Relaxed point defects in MgAlGaTe4 (I-4)

Each is one defect in a periodic cell, named by the atoms that it adds and removes. Nearby atoms may have rearranged, and its site needn't be the most stable one. Unless it was free, the lattice is the bulk crystal's, which may come from another functional.

One interstitial Ga atom (Al8Ga9Mg8Te32, charge +1), loosely relaxed in r2SCAN+rVV10:
57
Lattice="-12.3668 0 0 0 -12.3668 0 -6.1834 -6.1834 11.7655" pbc="T T T"
Al -9.291 -3.085 0.011
Te -1.573 -7.903 1.488
Te -4.671 -4.547 1.508
Te -10.664 -10.854 1.577
Te -4.526 -10.837 1.602
Te -7.889 -7.766 1.592
Te -10.699 -4.629 1.619
Te -1.696 -1.571 1.625
Te -7.889 -1.519 1.582
Ga -1.826 -5.004 1.76
Ga -6.194 -9.282 2.934
Ga -12.306 -9.368 2.986
Ga -12.249 -2.968 2.994
Ga -6.269 -3.018 2.999
Te -4.633 -7.582 4.217
Te -10.738 -13.68 4.324
Te -4.674 -13.748 4.286
Te -13.911 -10.979 4.285
Te -7.728 -10.941 4.288
Te -10.841 -7.602 4.265
Te -7.735 -4.767 4.282
Te -13.795 -4.576 4.522
Mg -3.12 -9.272 5.845
Al -6.17 -6.197 5.839
Mg -9.273 -15.465 5.903
Al -12.363 -12.345 5.898
Al -6.209 -12.346 5.894
Mg -9.28 -9.274 5.886
Al -12.333 -6.268 5.941
Mg -3.206 -15.353 5.998
Te -7.571 -7.731 7.444
Te -13.765 -13.875 7.497
Te -7.588 -13.913 7.489
Te -10.97 -10.808 7.495
Te -4.774 -10.819 7.474
Te -13.809 -7.762 7.488
Te -10.943 -4.678 7.481
Te -4.799 -4.685 7.483
Ga -9.291 -12.377 8.777
Ga -15.444 -12.33 8.808
Ga -15.472 -6.201 8.823
Ga -9.231 -6.19 8.788
Te -13.929 -16.889 10.137
Te -16.954 -14.063 10.108
Te -10.813 -14.051 10.143
Te -7.757 -10.689 10.084
Te -10.79 -7.83 10.131
Te -7.737 -16.88 10.151
Te -13.94 -10.673 10.185
Te -17.008 -7.869 10.174
Mg -18.485 -12.372 11.643
Al -15.457 -15.483 11.741
Al -9.34 -15.533 11.712
Mg -12.44 -12.444 11.708
Al -9.272 -9.253 11.699
Mg -12.372 -6.187 11.738
Mg -6.203 -6.194 11.763

One interstitial Ga atom (Al8Ga9Mg8Te32, charge +2, atomic moments summing to 0.6 μB), relaxed in r2SCAN+rVV10:
57
Lattice="-12.3668 0 0 0 -12.3668 0 -6.1834 -6.1834 11.7655" pbc="T T T"
Te -1.502 -7.809 1.395
Te -4.631 -4.506 1.447
Te -10.667 -10.788 1.576
Te -4.478 -10.79 1.598
Te -7.892 -7.704 1.589
Te -10.629 -4.588 1.599
Te -7.841 -1.506 1.553
Te -1.676 -1.5 1.594
Ga -6.302 -9.366 2.837
Ga -12.227 -2.924 2.838
Ga -12.285 -9.304 3.006
Ga -3.039 -6.166 3.006
Ga -6.241 -2.984 3.007
Te -10.746 -13.68 4.271
Te -4.642 -13.703 4.253
Te -7.779 -10.977 4.272
Te -13.891 -10.939 4.258
Te -10.819 -7.536 4.258
Te -7.717 -4.742 4.259
Te -4.804 -7.772 4.411
Te -13.72 -4.494 4.432
Mg -9.262 -15.417 5.879
Al -12.328 -12.324 5.867
Al -6.199 -12.33 5.875
Mg -9.257 -9.229 5.867
Al -12.307 -6.197 5.936
Al -6.215 -6.083 5.922
Mg -3.162 -15.309 5.956
Mg -15.371 -9.327 5.957
Te -13.732 -13.861 7.47
Te -7.575 -13.88 7.484
Te -10.944 -10.773 7.466
Te -4.77 -10.813 7.471
Te -13.77 -7.676 7.497
Te -7.565 -7.688 7.465
Te -10.925 -4.616 7.479
Te -4.747 -4.612 7.485
Ga -15.432 -12.335 8.789
Ga -9.266 -12.326 8.768
Ga -9.248 -6.162 8.803
Ga -15.446 -6.144 8.85
Te -7.743 -16.834 10.14
Te -16.966 -14.009 10.126
Te -10.808 -13.999 10.111
Te -13.924 -10.636 10.126
Te -7.729 -10.641 10.106
Te -10.788 -7.834 10.143
Te -13.908 -16.826 10.154
Te -16.993 -7.821 10.158
Mg -18.43 -12.219 11.642
Mg -12.334 -18.514 11.725
Mg -6.184 -18.499 11.74
Al -9.349 -15.471 11.677
Al -15.461 -15.426 11.737
Mg -12.455 -12.413 11.659
Al -15.438 -9.23 11.733
Al -9.189 -9.195 11.693

One interstitial Al atom (Al9Ga8Mg8Te32, charge +3), loosely relaxed in r2SCAN+rVV10:
57
Lattice="-12.3668 0 0 0 -12.3668 0 -6.1834 -6.1834 11.7655" pbc="T T T"
Te -1.55 -7.746 1.457
Te -4.596 -4.539 1.459
Te -10.684 -10.772 1.593
Te -4.452 -10.779 1.585
Te -7.875 -7.681 1.599
Te -10.643 -4.616 1.605
Te -7.826 -1.514 1.573
Te -1.702 -1.514 1.577
Ga -6.229 -9.308 2.799
Ga -12.303 -2.994 2.794
Al -3.073 -6.144 2.914
Ga -6.245 -2.976 3.048
Ga -12.276 -9.305 3.057
Te -13.907 -10.946 4.249
Te -10.834 -13.772 4.252
Te -4.62 -13.705 4.252
Te -7.698 -10.885 4.27
Te -10.814 -7.526 4.273
Te -7.702 -4.76 4.262
Te -4.662 -7.656 4.386
Te -13.853 -4.637 4.397
Mg -9.274 -15.432 5.864
Al -12.35 -12.349 5.854
Al -6.175 -12.312 5.865
Mg -9.243 -9.215 5.879
Mg -3.189 -15.311 5.987
Mg -15.328 -9.341 5.986
Al -12.324 -6.254 5.966
Al -6.19 -6.038 5.953
Te -7.573 -13.877 7.439
Te -10.945 -10.793 7.426
Te -13.744 -13.863 7.484
Te -4.767 -10.797 7.479
Te -7.546 -7.672 7.473
Te -10.957 -4.614 7.465
Te -4.749 -4.591 7.544
Te -13.762 -7.707 7.557
Ga -9.264 -12.334 8.732
Ga -15.441 -12.329 8.808
Ga -9.252 -6.14 8.794
Ga -15.446 -6.15 8.88
Te -7.735 -16.808 10.136
Te -16.973 -14.021 10.134
Te -10.816 -13.999 10.078
Te -7.718 -10.653 10.066
Te -13.921 -10.631 10.137
Te -10.783 -7.834 10.127
Te -13.907 -16.827 10.178
Te -16.996 -7.824 10.187
Mg -12.459 -12.428 11.631
Mg -18.431 -12.213 11.62
Al -9.164 -9.201 11.645
Mg -12.33 -18.521 11.729
Mg -6.188 -18.488 11.744
Al -9.363 -15.45 11.653
Al -15.457 -15.421 11.754
Al -15.44 -9.234 11.756

One interstitial Al atom (Al9Ga8Mg8Te32, charge +2, atomic moments summing to 0.5 μB), relaxed in r2SCAN+rVV10:
57
Lattice="-12.3668 0 0 0 -12.3668 0 -6.1834 -6.1834 11.7655" pbc="T T T"
Te -10.721 -10.747 1.539
Te -1.581 -7.734 1.465
Te -4.571 -4.549 1.467
Te -7.795 -1.543 1.517
Te -4.477 -10.804 1.601
Te -7.9 -7.716 1.602
Te -10.613 -4.585 1.602
Te -1.67 -1.493 1.608
Ga -6.339 -9.421 2.898
Ga -12.179 -2.889 2.894
Ga -12.296 -9.282 3.03
Al -3.073 -6.143 3.015
Ga -6.229 -2.998 3.021
Te -4.648 -13.711 4.265
Te -10.658 -13.592 4.268
Te -7.883 -11.066 4.276
Te -13.88 -10.934 4.27
Te -4.734 -7.702 4.329
Te -10.814 -7.536 4.276
Te -7.71 -4.742 4.269
Te -13.787 -4.583 4.343
Mg -9.261 -15.391 5.876
Mg -3.16 -15.346 5.936
Al -12.291 -12.312 5.869
Al -6.238 -12.342 5.871
Mg -15.365 -9.298 5.938
Mg -9.257 -9.253 5.881
Al -12.344 -6.225 5.93
Al -6.173 -6.059 5.915
Te -13.731 -13.867 7.435
Te -4.775 -10.801 7.429
Te -7.545 -7.679 7.442
Te -10.946 -4.617 7.444
Te -7.574 -13.89 7.514
Te -10.952 -10.761 7.506
Te -13.772 -7.691 7.529
Te -4.751 -4.594 7.517
Ga -15.443 -12.337 8.757
Ga -9.268 -12.326 8.783
Ga -9.247 -6.149 8.777
Ga -15.448 -6.142 8.867
Te -7.751 -16.816 10.135
Te -16.976 -14 10.116
Te -10.825 -14.002 10.112
Te -13.919 -10.662 10.11
Te -7.704 -10.649 10.104
Te -10.76 -7.84 10.133
Te -13.907 -16.821 10.162
Te -16.988 -7.826 10.169
Mg -12.308 -18.509 11.707
Mg -6.21 -18.51 11.726
Al -9.383 -15.475 11.687
Al -15.46 -15.402 11.73
Mg -12.474 -12.44 11.674
Mg -18.416 -12.208 11.664
Al -15.432 -9.259 11.722
Al -9.136 -9.18 11.689

Te in place of one Mg atom (Al8Ga8Mg7Te33, charge +2), relaxed in r2SCAN+rVV10:
56
Lattice="-12.3668 0 0 0 -12.3668 0 -6.1834 -6.1834 11.7655" pbc="T T T"
Te -12.339 -0.015 0.023
Al -3.124 -9.235 0.064
Al -9.244 -3.134 0.058
Te -4.5 -10.825 1.608
Te -7.85 -7.734 1.605
Te -1.663 -7.723 1.605
Te -10.725 -4.619 1.619
Te -4.509 -4.64 1.61
Te -7.861 -1.545 1.602
Te -10.539 -10.68 1.728
Te -1.876 -1.634 1.736
Ga -6.163 -9.263 2.947
Ga -6.192 -3.099 2.944
Ga -12.417 -9.228 3.02
Ga -12.378 -3.122 3.015
Te -10.857 -13.759 4.264
Te -4.636 -13.788 4.271
Te -13.91 -10.967 4.282
Te -7.695 -10.937 4.29
Te -10.818 -7.596 4.303
Te -4.634 -7.582 4.269
Te -13.928 -4.798 4.313
Te -7.73 -4.771 4.264
Al -6.185 -6.178 5.845
Mg -9.277 -3.075 5.839
Mg -15.455 -15.448 5.898
Al -12.37 -12.363 5.897
Al -6.166 -12.363 5.882
Mg -9.27 -9.29 5.899
Mg -3.093 -9.268 5.864
Al -12.359 -6.184 5.896
Te -13.768 -13.905 7.496
Te -7.608 -13.901 7.469
Te -10.961 -10.829 7.491
Te -4.75 -10.828 7.486
Te -13.764 -7.74 7.485
Te -7.563 -7.728 7.466
Te -10.937 -4.628 7.472
Te -4.798 -4.637 7.463
Ga -9.294 -6.238 8.741
Ga -15.428 -6.134 8.723
Ga -15.445 -12.372 8.823
Ga -9.276 -12.355 8.812
Te -16.93 -7.985 10.014
Te -13.934 -16.885 10.148
Te -7.771 -16.775 10.07
Te -10.786 -14.067 10.147
Te -17.005 -14.035 10.151
Te -13.928 -10.681 10.171
Te -7.736 -10.677 10.153
Te -10.815 -7.841 10.151
Al -15.407 -15.388 11.702
Al -9.337 -9.328 11.713
Mg -12.371 -18.543 11.76
Mg -12.352 -12.38 11.757
Mg -6.183 -12.356 11.75

Te in place of one Al atom (Al7Ga8Mg8Te33, charge +3), relaxed in r2SCAN+rVV10:
56
Lattice="-12.3668 0 0 0 -12.3668 0 -6.1834 -6.1834 11.7655" pbc="T T T"
Al -3.061 -9.281 0.003
Al -9.4 -9.155 0.062
Mg -12.423 -6.108 0.149
Mg -6.16 -6.15 0.076
Te -7.83 -1.504 1.504
Te -1.686 -1.48 1.548
Te -10.64 -10.861 1.593
Te -4.512 -10.831 1.568
Te -7.864 -7.733 1.61
Te -10.645 -4.556 1.631
Te -4.461 -4.586 1.61
Te -1.711 -7.763 1.669
Ga -6.222 -9.309 2.94
Ga -12.277 -9.242 2.861
Ga -12.416 -3.053 2.853
Ga -6.129 -3.026 2.921
Te -10.702 -13.737 4.122
Te -13.941 -10.933 4.131
Te -4.665 -7.624 4.235
Te -7.718 -4.709 4.194
Te -4.61 -13.753 4.321
Te -7.712 -10.987 4.313
Te -10.819 -7.601 4.277
Te -13.88 -4.694 4.275
Al -12.361 -6.159 5.832
Al -6.228 -6.187 5.774
Al -6.164 -12.374 5.909
Mg -3.121 -9.255 5.889
Mg -9.23 -9.248 5.861
Mg -9.228 -3.112 5.892
Mg -3.14 -3.147 5.922
Te -12.393 -12.427 5.966
Te -13.796 -7.672 7.448
Te -7.54 -7.729 7.432
Te -4.915 -4.623 7.417
Te -7.66 -13.84 7.492
Te -4.599 -10.988 7.486
Te -10.935 -4.663 7.454
Te -10.973 -10.582 7.719
Te -13.832 -14.517 8.08
Ga -15.599 -6.183 8.633
Ga -9.218 -6.197 8.731
Ga -9.215 -12.303 8.942
Ga -15.528 -12.57 9.031
Te -14.121 -16.71 10.02
Te -10.746 -7.966 10.028
Te -7.768 -16.875 10.133
Te -16.979 -7.836 10.123
Te -10.758 -13.974 10.24
Te -13.968 -10.792 10.18
Te -7.631 -10.626 10.179
Te -17.234 -14.072 10.288
Mg -12.273 -6.197 11.62
Al -15.449 -9.261 11.71
Mg -6.169 -6.151 11.696
Al -9.222 -9.286 11.757

Te in place of one Al atom (Al7Ga8Mg8Te33, charge +2, atomic moments summing to 0.6 μB), relaxed in r2SCAN+rVV10:
56
Lattice="-12.3668 0 0 0 -12.3668 0 -6.1834 -6.1834 11.7655" pbc="T T T"
Al -9.31 -9.248 0.009
Mg -12.375 -6.196 0.036
Mg -6.191 -6.167 0.04
Al -3.055 -3.11 0.007
Te -10.692 -10.817 1.585
Te -4.508 -10.817 1.587
Te -7.872 -7.746 1.599
Te -1.718 -7.725 1.614
Te -10.643 -4.683 1.602
Te -4.494 -4.607 1.602
Te -7.866 -1.564 1.585
Te -1.662 -1.548 1.58
Ga -12.363 -3.143 2.839
Ga -6.213 -9.285 2.944
Ga -12.355 -9.244 2.868
Ga -6.16 -3.08 2.954
Te -10.646 -13.817 4.019
Te -14.05 -10.94 4.085
Te -4.659 -7.604 4.248
Te -4.648 -13.76 4.302
Te -7.733 -10.952 4.309
Te -10.861 -7.633 4.296
Te -7.704 -4.769 4.255
Te -13.877 -4.719 4.288
Al -6.177 -6.185 5.847
Te -12.349 -12.392 5.908
Al -6.192 -12.363 5.892
Mg -9.24 -9.235 5.903
Mg -3.119 -9.24 5.885
Al -12.371 -6.175 5.868
Mg -9.24 -3.115 5.869
Mg -3.126 -3.111 5.886
Te -7.669 -13.841 7.482
Te -4.708 -10.883 7.471
Te -13.785 -7.703 7.472
Te -7.555 -7.704 7.477
Te -10.945 -4.644 7.458
Te -4.805 -4.65 7.464
Te -13.82 -14.164 7.783
Te -10.939 -10.548 7.778
Ga -15.505 -6.188 8.782
Ga -9.24 -6.165 8.775
Ga -15.517 -12.419 8.923
Ga -9.234 -12.298 8.928
Te -13.976 -16.834 10.122
Te -10.76 -7.905 10.111
Te -7.754 -16.858 10.154
Te -17.083 -14.092 10.186
Te -10.793 -13.989 10.198
Te -13.958 -10.721 10.183
Te -7.651 -10.643 10.195
Te -16.999 -7.86 10.16
Mg -12.368 -6.192 11.703
Mg -6.188 -6.171 11.727
Al -9.273 -15.45 11.756
Al -15.483 -9.287 11.753

Mg in place of one Te atom (Al8Ga8Mg9Te31, charge +2), relaxed in r2SCAN+rVV10:
56
Lattice="-12.3668 0 0 0 -12.3668 0 -6.1834 -6.1834 11.7655" pbc="T T T"
Mg -0.052 -6.158 0.024
Al -3.183 -3.083 0.002
Al -9.409 -9.229 0.144
Al -3.017 -9.238 0.075
Te -7.865 -1.484 1.506
Te -4.483 -10.781 1.638
Te -7.911 -7.708 1.646
Te -10.683 -4.602 1.591
Te -4.645 -4.571 1.585
Te -1.764 -1.533 1.62
Te -1.376 -7.955 1.663
Mg -9.677 -11.799 2.627
Ga -11.772 -9.531 2.658
Ga -6.131 -9.18 2.892
Ga -12.418 -3.113 2.855
Ga -6.237 -3.047 3.027
Te -13.655 -10.903 4.157
Te -13.935 -4.752 4.214
Te -10.887 -13.799 4.306
Te -4.685 -13.726 4.275
Te -10.75 -7.568 4.255
Te -4.617 -7.545 4.255
Te -7.763 -4.739 4.303
Te -7.703 -10.762 4.388
Mg -15.348 -9.295 5.732
Mg -3.076 -15.422 5.846
Al -12.394 -6.208 5.784
Al -6.202 -12.383 5.908
Al -12.413 -12.32 5.924
Al -6.17 -6.151 5.862
Mg -9.267 -15.458 5.953
Mg -9.351 -9.137 6.021
Te -4.715 -10.816 7.392
Te -13.787 -7.701 7.436
Te -11.081 -4.618 7.445
Te -4.773 -4.59 7.442
Te -13.781 -13.914 7.509
Te -7.62 -13.861 7.515
Te -10.969 -10.826 7.516
Te -7.575 -7.637 7.53
Ga -15.475 -6.148 8.734
Ga -15.489 -12.382 8.822
Ga -9.338 -6.1 8.763
Ga -9.305 -12.341 8.874
Te -7.777 -16.792 10.103
Te -13.962 -10.682 10.139
Te -16.951 -7.873 10.097
Te -10.826 -7.814 10.126
Te -17.06 -14.047 10.216
Te -10.774 -14.041 10.25
Te -7.78 -10.656 10.207
Te -14.102 -16.876 10.323
Mg -6.636 -6.578 11.295
Mg -12.288 -18.461 11.716
Mg -12.433 -12.367 11.725
Al -15.495 -9.282 11.729

Mg in place of one Te atom (Al8Ga8Mg9Te31, charge +4), loosely relaxed in r2SCAN+rVV10:
56
Lattice="-12.3668 0 0 0 -12.3668 0 -6.1834 -6.1834 11.7655" pbc="T T T"
Al -3.107 -9.275 0.014
Al -3.179 -3.113 0.019
Te -7.628 -1.727 1.376
Te -1.724 -7.628 1.537
Te -1.721 -1.494 1.51
Te -7.921 -7.677 1.613
Te -4.502 -4.685 1.631
Te -10.641 -4.607 1.622
Te -4.463 -10.783 1.679
Ga -12.486 -3.143 2.756
Ga -6.11 -9.145 2.858
Ga -6.113 -3.205 3.05
Mg -9.038 -12.592 3.111
Ga -12.825 -8.859 3.38
Te -4.677 -13.741 4.241
Te -13.958 -4.733 4.224
Te -13.953 -10.965 4.272
Te -10.83 -7.521 4.273
Te -4.648 -7.528 4.296
Te -7.76 -4.788 4.313
Te -11.022 -13.894 4.388
Te -7.654 -10.691 4.454
Mg -3.102 -15.411 5.841
Al -6.163 -12.4 5.921
Mg -3.164 -9.244 5.922
Al -12.399 -6.062 5.854
Al -6.176 -6.141 5.914
Mg -9.246 -15.49 5.956
Al -12.404 -12.249 5.977
Mg -9.406 -9.134 6.065
Te -13.734 -7.694 7.412
Te -13.805 -13.872 7.463
Te -7.608 -13.882 7.496
Te -4.846 -10.79 7.487
Te -4.765 -4.585 7.47
Te -11.065 -4.525 7.486
Te -10.968 -10.804 7.571
Te -7.627 -7.602 7.569
Ga -15.493 -12.319 8.74
Ga -15.435 -6.153 8.676
Ga -9.367 -6.013 8.793
Ga -9.265 -12.357 8.868
Te -7.743 -16.784 10.137
Te -17.019 -14.052 10.085
Te -13.926 -10.712 10.102
Te -16.845 -7.868 10.063
Te -10.796 -7.833 10.105
Te -13.872 -16.965 10.157
Te -10.809 -14.04 10.183
Te -7.755 -10.669 10.221
Mg -6.902 -6.952 10.813
Al -15.036 -15.07 11.328
Mg -12.176 -18.476 11.725
Mg -12.357 -12.323 11.733
Al -15.491 -9.36 11.668
Mg -18.471 -12.327 11.751

Mg in place of one Te atom (Al8Ga8Mg9Te31, charge +1, atomic moments summing to 0.5 μB), relaxed in r2SCAN+rVV10:
56
Lattice="-12.3668 0 0 0 -12.3668 0 -6.1834 -6.1834 11.7655" pbc="T T T"
Al -9.299 -9.525 0.134
Al -3.041 -9.235 0.091
Mg -12.378 -6.259 0.062
Te -7.883 -1.459 1.5
Te -4.518 -10.789 1.622
Te -7.907 -7.773 1.578
Te -10.69 -4.584 1.585
Te -4.616 -4.541 1.58
Te -1.742 -1.505 1.586
Te -1.433 -7.976 1.704
Mg -9.793 -11.518 2.408
Ga -11.991 -9.668 2.863
Ga -6.154 -9.173 2.902
Ga -12.391 -3.056 2.859
Ga -6.241 -3.02 2.989
Te -10.888 -13.679 4.241
Te -13.91 -4.706 4.217
Te -4.695 -13.712 4.273
Te -13.918 -10.968 4.316
Te -10.819 -7.601 4.258
Te -4.621 -7.553 4.275
Te -7.758 -4.741 4.261
Te -7.727 -10.778 4.364
Mg -9.281 -15.4 5.844
Mg -3.08 -15.401 5.848
Al -12.371 -6.174 5.788
Al -6.224 -12.374 5.911
Al -12.452 -12.319 5.942
Mg -3.103 -9.29 5.876
Al -6.173 -6.136 5.852
Mg -9.351 -9.133 5.996
Te -13.764 -7.698 7.416
Te -11.006 -4.588 7.407
Te -4.755 -4.6 7.44
Te -13.767 -13.938 7.533
Te -7.629 -13.89 7.495
Te -4.781 -10.865 7.508
Te -10.957 -10.833 7.512
Te -7.567 -7.639 7.515
Ga -15.388 -6.116 8.727
Ga -9.305 -6.087 8.757
Ga -15.505 -12.458 8.879
Ga -9.287 -12.35 8.87
Te -13.888 -16.834 10.111
Te -7.776 -16.769 10.113
Te -13.964 -10.703 10.139
Te -16.903 -7.81 10.105
Te -10.79 -7.819 10.103
Te -7.738 -10.71 10.235
Te -16.984 -14.152 10.293
Te -10.773 -14.026 10.252
Mg -6.512 -6.452 11.371
Mg -12.303 -18.479 11.674
Al -15.475 -9.276 11.726
Al -9.323 -9.262 11.741
Mg -12.423 -12.365 11.758

Mg in place of one Te atom (Al8Ga8Mg9Te31, charge +3, atomic moments summing to 0.5 μB), loosely relaxed in r2SCAN+rVV10:
56
Lattice="-12.3668 0 0 0 -12.3668 0 -6.1834 -6.1834 11.7655" pbc="T T T"
Al -3.082 -9.227 0.004
Al -3.175 -3.128 0.019
Te -7.646 -1.707 1.408
Te -1.751 -7.601 1.494
Te -1.703 -1.507 1.491
Te -4.46 -10.768 1.639
Te -7.909 -7.68 1.59
Te -10.648 -4.615 1.595
Te -4.495 -4.68 1.654
Ga -6.102 -9.15 2.844
Ga -12.474 -3.151 2.762
Mg -9.079 -12.579 3.142
Ga -6.1 -3.186 3.063
Ga -13.2 -8.506 3.826
Te -4.648 -13.734 4.25
Te -13.932 -11.051 4.205
Te -10.758 -7.516 4.232
Te -13.92 -4.751 4.236
Te -4.641 -7.567 4.315
Te -7.743 -4.795 4.305
Te -11.023 -13.926 4.417
Te -7.643 -10.691 4.453
Mg -3.072 -15.421 5.844
Mg -3.093 -9.343 5.85
Al -12.308 -6.114 5.816
Al -6.141 -12.39 5.922
Al -6.171 -6.163 5.914
Al -12.464 -12.257 5.958
Mg -9.416 -9.107 6.037
Mg -9.238 -3.159 5.966
Te -13.726 -7.708 7.38
Te -13.811 -13.884 7.504
Te -7.604 -13.881 7.474
Te -10.972 -10.812 7.523
Te -4.839 -10.766 7.489
Te -4.752 -4.597 7.457
Te -11.07 -4.532 7.499
Te -7.625 -7.61 7.582
Ga -15.414 -6.176 8.648
Ga -15.503 -12.311 8.744
Ga -9.278 -12.351 8.84
Ga -9.369 -6.014 8.797
Te -13.874 -16.983 10.149
Te -7.745 -16.795 10.137
Te -17.019 -14.049 10.085
Te -10.817 -14.034 10.15
Te -13.919 -10.706 10.105
Te -16.826 -7.855 10.077
Te -10.799 -7.839 10.114
Te -7.762 -10.667 10.196
Mg -6.913 -6.974 10.778
Al -15.021 -15.064 11.3
Mg -12.187 -18.482 11.732
Mg -12.329 -12.316 11.731
Al -15.48 -9.356 11.676
Mg -18.511 -12.354 11.757

Ga in place of one Te atom (Al8Ga9Mg8Te31, charge +1), relaxed in r2SCAN+rVV10:
56
Lattice="-12.3668 0 0 0 -12.3668 0 -6.1834 -6.1834 11.7655" pbc="T T T"
Al -3.062 -9.188 0.032
Al -3.126 -3.085 0.021
Mg -12.339 -12.374 0.197
Al -9.81 -9.181 0.384
Te -7.748 -1.679 1.479
Te -4.515 -10.773 1.586
Te -7.95 -7.727 1.606
Te -1.625 -7.672 1.607
Te -10.709 -4.659 1.575
Te -4.52 -4.693 1.583
Te -1.701 -1.587 1.685
Ga -9.788 -12.169 2.259
Ga -11.811 -9.106 2.357
Ga -6.24 -9.257 2.855
Ga -12.393 -3.18 2.935
Ga -6.142 -3.19 3.015
Te -13.468 -10.775 3.95
Te -7.842 -10.931 4.218
Te -4.687 -13.77 4.254
Te -4.704 -7.649 4.253
Te -10.751 -7.462 4.28
Te -13.905 -4.784 4.344
Te -7.751 -4.793 4.299
Te -10.814 -13.929 4.372
Mg -15.271 -9.319 5.626
Al -6.254 -12.4 5.835
Al -12.36 -12.277 5.779
Mg -3.103 -15.432 5.877
Mg -9.332 -9.178 5.895
Al -12.363 -6.218 5.924
Al -6.191 -6.211 5.874
Mg -9.228 -3.198 6.036
Te -4.706 -10.806 7.268
Te -13.78 -13.831 7.401
Te -10.984 -10.794 7.447
Te -4.812 -4.627 7.444
Te -7.623 -13.856 7.521
Te -13.864 -7.705 7.498
Te -7.571 -7.725 7.513
Te -10.993 -4.69 7.607
Ga -15.517 -12.366 8.768
Ga -9.34 -12.317 8.828
Ga -15.561 -6.157 8.852
Ga -9.222 -6.194 8.901
Te -13.986 -10.689 10.114
Te -7.802 -10.595 10.099
Te -17.104 -13.981 10.16
Te -10.823 -14.042 10.162
Te -17.094 -7.83 10.236
Te -10.826 -7.824 10.205
Te -7.677 -16.876 10.303
Te -14.359 -16.83 10.516
Mg -12.384 -18.423 11.692
Mg -12.447 -12.388 11.717
Mg -6.293 -12.268 11.686
Al -15.533 -9.324 11.71

Ga in place of one Te atom (Al8Ga9Mg8Te31, charge +3), relaxed in r2SCAN+rVV10:
56
Lattice="-12.3668 0 0 0 -12.3668 0 -6.1834 -6.1834 11.7655" pbc="T T T"
Al -3.149 -9.282 0.011
Mg -6.198 -6.132 0.008
Al -3.117 -3.119 0.029
Te -1.724 -7.647 1.523
Te -7.808 -1.611 1.525
Te -4.496 -10.832 1.639
Te -7.932 -7.747 1.604
Te -10.661 -4.63 1.616
Te -4.545 -4.617 1.647
Te -1.721 -1.565 1.661
Ga -9.782 -11.954 2.274
Ga -6.195 -9.287 2.894
Ga -12.379 -3.125 2.91
Ga -6.198 -3.132 3.042
Ga -12.793 -8.875 3.35
Te -13.899 -10.994 4.23
Te -4.7 -7.609 4.239
Te -10.833 -13.817 4.32
Te -4.705 -13.754 4.292
Te -7.803 -10.904 4.279
Te -10.83 -7.54 4.295
Te -7.768 -4.802 4.3
Te -13.903 -4.747 4.296
Mg -3.155 -9.279 5.847
Mg -9.217 -15.482 5.95
Mg -3.115 -15.434 5.863
Al -6.254 -12.392 5.886
Al -12.333 -12.314 5.916
Al -6.2 -6.203 5.873
Al -12.377 -6.112 5.926
Mg -9.329 -9.235 5.959
Te -13.786 -13.873 7.438
Te -4.849 -10.787 7.438
Te -13.78 -7.749 7.43
Te -4.789 -4.648 7.444
Te -7.615 -13.878 7.539
Te -10.977 -10.799 7.533
Te -7.591 -7.718 7.502
Te -10.953 -4.617 7.524
Ga -15.483 -12.307 8.712
Ga -15.493 -6.215 8.704
Ga -9.268 -6.171 8.832
Ga -9.304 -12.348 8.873
Te -13.869 -17.012 10.106
Te -16.995 -14.064 10.058
Te -13.949 -10.694 10.127
Te -16.961 -7.866 10.146
Te -7.738 -16.813 10.177
Te -10.851 -14.031 10.193
Te -7.748 -10.689 10.2
Te -10.781 -7.884 10.154
Al -15.05 -15.144 11.327
Mg -6.45 -6.446 11.53
Mg -18.473 -12.344 11.729
Al -15.48 -9.321 11.727
Mg -12.263 -6.213 11.76

Ga in place of one Te atom (Al8Ga9Mg8Te31, charge -1), relaxed in r2SCAN+rVV10:
56
Lattice="-12.3668 0 0 0 -12.3668 0 -6.1834 -6.1834 11.7655" pbc="T T T"
Al -3.028 -9.281 0.043
Mg -12.368 -6.253 0.034
Mg -12.369 -0.205 0.007
Al -9.254 -9.378 0.161
Ga -11.014 -10.763 1.237
Te -4.492 -10.807 1.617
Te -7.802 -7.719 1.628
Te -4.544 -4.66 1.602
Te -10.701 -4.609 1.584
Te -7.862 -1.562 1.552
Te -1.762 -1.61 1.603
Te -1.612 -7.815 1.657
Ga -12.203 -9.475 2.932
Ga -12.389 -3.08 2.921
Ga -6.21 -3.104 2.927
Ga -6.145 -9.244 2.956
Te -10.883 -13.687 4.206
Te -4.684 -13.792 4.273
Te -7.735 -10.909 4.266
Te -10.848 -7.592 4.325
Te -4.627 -7.589 4.345
Te -13.879 -4.762 4.297
Te -7.73 -4.75 4.309
Te -13.962 -10.917 4.387
Mg -9.325 -15.39 5.822
Al -12.423 -12.354 5.89
Al -6.222 -12.378 5.86
Mg -9.284 -9.233 5.893
Al -12.334 -6.173 5.895
Al -6.174 -6.156 5.905
Mg -3.088 -3.085 5.871
Mg -15.465 -9.257 5.983
Te -13.774 -13.931 7.5
Te -7.599 -13.935 7.467
Te -10.925 -10.865 7.471
Te -4.801 -10.881 7.487
Te -13.76 -7.672 7.511
Te -7.594 -7.693 7.496
Te -10.944 -4.605 7.471
Te -4.746 -4.629 7.498
Ga -15.486 -12.416 8.835
Ga -9.258 -12.391 8.823
Ga -9.275 -6.141 8.82
Ga -15.42 -6.142 8.873
Te -16.952 -7.93 10.078
Te -7.719 -16.93 10.217
Te -13.874 -16.84 10.181
Te -16.929 -14.076 10.248
Te -10.756 -14.071 10.186
Te -13.921 -10.734 10.151
Te -7.748 -10.728 10.203
Te -10.802 -7.855 10.155
Mg -12.356 -12.41 11.741
Al -15.45 -9.3 11.726
Mg -12.343 -18.534 11.752
Al -9.32 -9.322 11.761
